Relaxed structures from a DFT study of the reaction Y* + BBr3(g) → [1 B in Y's place]* + YBr3(g) at a top Y atom (originally bonded to 5 O) on bare bixbyite Y2O3(111)

They can include metastable forms and reference structures, such as a clean host or a free molecule. Learned potentials proposed many of the starting structures, and made any amorphous part.

A slab (1 B, 72 O and 47 Y atoms), relaxed in r2SCAN+rVV10 with the first 40 atoms held:
120
Lattice="14.9658 0 0 -7.4829 12.9608 0 0 0 27.5" pbc="T T F"
O -0.028 6.558 6
O -1.793 9.699 6
O 1.81 9.658 6
O 3.585 6.307 6.317
O -3.818 6.697 6.316
O 0.222 12.912 6.317
O 9.199 3.11 6.449
O 7.665 6.412 6.45
O 10.955 0.029 6.457
O 5.573 3.434 6.451
O 2.027 3.454 6.459
O 9.457 9.473 6.458
Y -0.003 8.639 6.75
Y 7.278 2.026 6.811
Y 9.565 5.29 6.811
Y 5.596 5.64 6.811
Y -1.866 5.791 6.893
Y 3.394 8.45 6.894
Y -1.538 11.675 6.894
Y 11.103 2.109 7.04
Y 3.754 2.286 7.041
Y 1.62 5.534 7.039
Y 7.582 8.562 7.041
Y -3.504 8.785 7.039
Y 1.873 11.597 7.039
Y 0.318 2.337 7.259
Y -5.621 11.512 7.259
Y 5.294 12.068 7.259
O 1.976 0.774 7.368
O 13.301 1.325 7.368
O 7.161 10.857 7.368
O 5.379 0.816 7.641
O 11.563 4.25 7.64
O 5.496 7.889 7.642
O -0.355 4.382 7.806
O 3.86 10.463 7.805
O -3.515 11.071 7.805
O -1.696 7.598 8.076
O 1.743 7.694 8.076
O -0.058 10.624 8.076
O 7.578 2.3 9.037
O 5.68 5.267 8.985
O 9.194 5.369 9.006
O 10.992 1.947 9.249
O 3.586 2.47 9.194
O 7.836 8.558 9.205
O 1.984 5.16 9.334
O -4.066 8.638 9.351
O -5.807 11.652 9.43
O 2.052 12.157 9.37
O 5.525 12.163 9.449
O 0.259 2.095 9.467
Y 2.131 0.875 9.839
Y 5.609 1.275 9.844
Y 11.056 4.188 9.789
Y 5.844 7.456 9.799
Y 7.177 10.661 9.82
Y 13.081 1.382 9.942
Y 0.022 4.331 9.984
Y -3.765 10.788 10.006
Y 3.734 10.763 9.993
Y 7.401 4.286 10.107
Y 3.901 4.488 10.16
Y 1.825 7.31 10.22
Y 9.38 7.277 10.227
Y -2.121 7.777 10.171
Y 0.303 10.917 10.191
Y 9.133 1.165 10.341
O -1.74 9.939 10.544
O -0.276 6.532 10.617
O 5.485 9.443 10.641
O 2.004 9.476 10.624
O -1.971 3.54 10.683
O -3.444 12.922 10.69
O 11.381 6.172 10.782
O 3.936 6.758 10.797
O 7.219 0.036 10.906
O 5.6 3.201 10.966
O 7.387 6.379 11.062
O 9.401 3.541 11.235
O 1.716 1.039 11.98
O 7.568 10.968 11.954
O 3.789 11.079 12.137
O 13 1.06 12.153
O 0.39 4.228 12.231
O -3.989 10.526 12.231
O 9.546 0.813 12.412
B 8.9 4.036 12.447
O 3.403 4.405 12.368
O 9.612 7.745 12.448
O 0.201 10.542 12.446
O 7.58 3.813 12.706
O 1.625 7.36 12.748
O -1.964 7.825 12.664
Y -1.898 10.06 12.743
Y -0.284 6.327 12.784
Y -1.427 3.136 12.898
Y -3.667 6.353 12.925
Y 3.767 6.62 12.986
Y 2.222 9.723 12.977
Y 5.664 9.94 12.957
Y -3.895 12.804 13.006
Y 5.351 3.544 13.094
Y 1.942 2.814 13.158
O 9.562 4.974 13.203
Y 7.618 6.517 13.201
Y 9.034 9.909 13.15
Y 0.321 12.575 13.185
Y 7.448 12.934 13.304
Y 3.788 12.751 13.383
O -2.008 5.108 13.598
O 4.035 8.64 13.581
O -1.853 12.095 13.589
O 3.934 1.972 13.691
O 5.625 5.665 13.663
O 7.291 8.595 13.671
O 0.078 2.082 14.05
O -5.674 11.905 14.021
O 5.712 11.841 14.058
O 2.034 11.624 14.18

A molecule (3 Br and 1 Y atoms), relaxed in r2SCAN+rVV10:
4
pbc="F F F"
Y 0.002 -0.009 0.005
Br 2.478 0.26 -0.69
Br -1.663 -1.187 -1.582
Br -0.817 0.937 2.267
